Relaxed structures: Fm-3m ScAs(100) on P-3m1 Cs2PtC2(10-10)

2 cells of ScAs(100) on 1 of Cs2PtC2(10-10), with [010] along [0001]; the film is strained by +3.1% and −5.0% in the plane and +0.6% along its normal. The learned potential PET-MAD placed the film on the substrate, for up to three pairs of terminations. DFT then relaxed up to 6 Å on each side of the interface, with the rest of the substrate held and the rest of the film rigid, and the same atoms of each slab alone.

The strained slab of Fm-3m ScAs(100) alone (10 As and 10 Sc atoms), relaxed in r2SCAN+rVV10:
20
Lattice="5.1987 0 0 0 5.6382 0 0 0 25.6" pbc="T T F"
As 1.677 0.053 7.232
As 4.277 2.872 7.232
Sc 4.274 0.058 7.427
Sc 1.677 2.874 7.426
Sc 1.676 0.052 10.046
Sc 4.276 2.87 10.046
As 4.276 0.051 10.074
As 1.676 2.87 10.074
As 1.679 0.05 12.798
Sc 4.279 0.05 12.798
Sc 1.679 2.869 12.798
As 4.279 2.869 12.798
Sc 1.678 0.056 15.548
As 4.277 0.05 15.523
As 1.677 2.869 15.523
Sc 4.277 2.875 15.548
Sc 4.276 0.056 18.173
Sc 1.677 2.875 18.173
As 1.678 0.053 18.368
As 4.278 2.873 18.368
